Relaxed crystal structures

Bi2MoO6 (Aea2), relaxed in r2SCAN+rVV10:
{"group": "Aea2", "cell": {"a": 5.536, "b": 16.116, "c": 5.526}, "sites": [["Mo", "4a", 0, 0, 0], ["Bi", "8b", 0.5231, 0.1722, 0.9807], ["O", "8b", 0.2597, 0.0236, 0.3012], ["O", "8b", 0.9191, 0.1074, 0.0869], ["O", "8b", 0.2373, 0.249, 0.265]]}

WMoO6 (Pc), relaxed in r2SCAN+rVV10:
{"group": "Pc", "cell": {"a": 5.245, "b": 5.044, "c": 7.657, "beta": 92.63}, "sites": [["Mo", "2a", 0, 0.9855, 0.67], ["W", "2a", 0.5142, 0.484, 0.7557], ["O", "2a", 0.5097, 0.5928, 0.9734], ["O", "2a", 0.2152, 0.2908, 0.1677], ["O", "2a", 0.2987, 0.7935, 0.2618], ["O", "2a", 0.7054, 0.2008, 0.1683], ["O", "2a", 0.81, 0.7023, 0.263], ["O", "2a", 0.0036, 0.1001, 0.4592]]}

V2Mo2O11 (C2), relaxed in r2SCAN+rVV10:
{"group": "C2", "cell": {"a": 26.051, "b": 3.718, "c": 4.087, "beta": 89.97}, "sites": [["V", "4c", 0.207, 0.992, 0.1032], ["Mo", "4c", 0.0707, 0.0604, 0.9122], ["O", "2a", 0, 1.0048, 0], ["O", "4c", 0.0701, 1.0406, 0.4956], ["O", "4c", 0.1414, 1.0018, 0.9974], ["O", "4c", 0.2058, 0.9928, 0.4897], ["O", "4c", 0.28, 0.9949, 0.9887], ["O", "4c", 0.4286, 1.0262, 1.0034]]}

Nb2Mo2O11 (C2), relaxed in r2SCAN+rVV10:
{"group": "C2", "cell": {"a": 27.436, "b": 3.858, "c": 3.968, "beta": 90.24}, "sites": [["Nb", "4c", 0.202, 0.992, 0.0674], ["Mo", "4c", 0.0667, 0.0829, 0.9151], ["O", "2a", 0, 0.0092, 0], ["O", "4c", 0.0664, 0.0421, 0.4836], ["O", "4c", 0.1336, 0.0062, 1.0031], ["O", "4c", 0.2027, 0.9903, 0.5155], ["O", "4c", 0.2803, 0.9924, 0.9929], ["O", "4c", 0.4329, 0.0292, 0.0285]]}

Mo4O11Br2 (C2), relaxed in r2SCAN+rVV10:
{"group": "I2", "cell": {"a": 36.823, "b": 3.907, "c": 3.927, "beta": 90.24}, "sites": [["O", "2a", 0, 0, 0], ["Mo", "4c", 0.0498, 0.074, 0.9178], ["O", "4c", 0.0498, 0.0259, 0.4805], ["O", "4c", 0.0498, 0.5144, 0.966], ["O", "4c", 0.0995, -0.0009, 0.0038], ["Mo", "4c", 0.149, 0.0796, 0.0939], ["O", "4c", 0.1492, 0.0329, 0.5311], ["O", "4c", 0.1493, 0.5195, 0.0459], ["Br", "4c", 0.2142, 0.9873, 1.0007]]}

Mo4O11I2 (C2), relaxed in r2SCAN+rVV10:
{"group": "I2", "cell": {"a": 38.691, "b": 3.901, "c": 3.901, "beta": 90.28}, "sites": [["O", "2a", 0, 0, 0], ["Mo", "4c", 0.0475, 0.072, 0.9224], ["O", "4c", 0.0476, 0.0221, 0.4812], ["O", "4c", 0.0476, 0.5132, 0.9691], ["O", "4c", 0.0951, 0.9992, 0.0052], ["Mo", "4c", 0.1424, 0.0718, 0.0865], ["O", "4c", 0.1433, 0.0252, 0.5302], ["O", "4c", 0.1433, 0.5153, 0.0418], ["I", "4c", 0.211, 0.9864, 1.0026]]}

WMoO6 (Pc), relaxed in r2SCAN+rVV10:
{"group": "Pc", "cell": {"a": 7.456, "b": 5.178, "c": 5.348, "beta": 90.96}, "sites": [["Mo", "2a", 0, 0.2474, 0.055], ["O", "2a", 0.0653, 0.4469, 0.3043], ["O", "2a", 0.9774, 0.9483, 0.2042], ["O", "2a", 0.2683, 0.1664, 0.9832], ["O", "2a", 0.7722, 0.336, 1.0127], ["W", "2a", 0.5003, 0.2379, 0.0212], ["O", "2a", 0.4822, 0.4687, 0.2717], ["O", "2a", 0.5641, 0.9605, 0.2118]]}

WMoO6 (Pc), relaxed in r2SCAN+rVV10:
{"group": "Pc", "cell": {"a": 7.185, "b": 5.269, "c": 5.461, "beta": 90.54}, "sites": [["W", "2a", 0, 0.2451, 0], ["Mo", "2a", 0.5001, 0.2596, 0.1451], ["O", "2a", 0.0468, 0.466, 0.7643], ["O", "2a", 0.255, 0.1656, 0.0785], ["O", "2a", 0.4577, 0.4542, 0.7907], ["O", "2a", 0.5493, 0.058, 0.3869], ["O", "2a", 0.7513, 0.331, 0.0499], ["O", "2a", 0.9606, 0.0317, 0.3227]]}

WMoO6 (P21), relaxed in r2SCAN+rVV10:
{"group": "P2_1", "cell": {"a": 5.429, "b": 7.246, "c": 5.236, "beta": 90.09}, "sites": [["Mo", "2a", 0.9306, 0, 0.999], ["W", "2a", 0.4326, 0.0186, 0.5102], ["O", "2a", 0.6905, 0.0607, 0.2047], ["O", "2a", 0.2713, 0.9746, 0.7956], ["O", "2a", 0.1885, 0.0634, 0.2981], ["O", "2a", 0.7714, 0.9727, 0.7099], ["O", "2a", 0.0176, 0.2654, 0.9133], ["O", "2a", 0.5155, 0.2688, 0.5813]]}
